Trigonal NbTi2O6 from first principles

NbTi2O6 was built from ZrGe2O6 (P-31m; itself a constructed crystal) by replacing Zr by Nb, then replacing Ge by Ti.

Method
r2SCAN: meta-GGA DFT (VASP), gave the structure
PBEsol: plane-wave DFT (VASP), relaxed for itself

Computing times, on virtual CPUs of a shared AMD EPYC server
Method | k-points | One run
r2SCAN (VASP) | 8×8×8 | not given
r2SCAN (GPAW) | 8×8×8 | 7.8 min on 8 CPUs
PBEsol (VASP) | 8×8×8 | not given
TPSS (VASP) | 8×8×8 | not given
mBEEF (VASP) | 8×8×8 | not given
PBEsol+DMFT (w2dynamics) | 10×10×10 | not given
One run is the wall time to compute the 9-atom cell from scratch, at fixed geometry with those k-points, plus any analysis of its bands, orbitals and charges, which differs between methods. DMFT's k-points and times are for primitive cells, which can have fewer atoms, and one run covers its bands and all the iterations of its loop.

r2SCAN tends to overstate a metal's moments. r2SCAN often misses the gap of magnetic compounds like this one. The density of states is a broadened average over interpolated bands, and can be 20% or more from the value at the Fermi level itself. The spins were started parallel, and another order may lie lower.

Structure
The crystal is trigonal (P-31m). Its primitive cell in JSON:
{"lattice_angstrom": [[4.9971, 0.0, 0.0], [-2.4985, 4.3276, 0.0], [0.0, 0.0, 4.4438]], "species": ["O", "O", "O", "O", "O", "O", "Ti", "Ti", "Nb"], "fractional": [[0.3314, 0.0, 0.2594], [0.6686, 0.0, 0.7406], [0.0, 0.3314, 0.2594], [0.0, 0.6686, 0.7406], [0.6686, 0.6686, 0.2594], [0.3314, 0.3314, 0.7406], [0.3333, 0.6667, 0.5], [0.6667, 0.3333, 0.5], [0.0, 0.0, 0.0]]}

Properties
Property | Method and value
Formation energy (eV/atom) | r2SCAN gives −3.149
Spin moment per atom (μB) | r2SCAN gives 0.11, PBEsol gives 0.04
Volume per atom (Å³) | r2SCAN gives 10.68
Density of states at E_F (states/eV per atom) | r2SCAN gives 0.51, PBEsol gives 0.68

It has no band gap in r2SCAN, and the states at the Fermi level are mainly Ti d and Nb d. The hybrid HSE06 in the program VASP has no result, as it failed a test of convergence. Dynamical mean-field theory (PBEsol+DMFT in w2dynamics; U = 4.6 eV and J = 0.57 eV on Ti d; a static U of 8 eV on O p) describes the paramagnet at 600 K. Such results depend on U and J, and some true Mott insulators stay metals. The paramagnet is a Fermi liquid. It has a mass enhancement of 1.2 and no large unscreened d moment.

Stability
At 0 K, the machine-learned potential MACE-MPA-0 finds it unstable, with imaginary vibration in a supercell of 72 atoms (down to 29i cm⁻¹).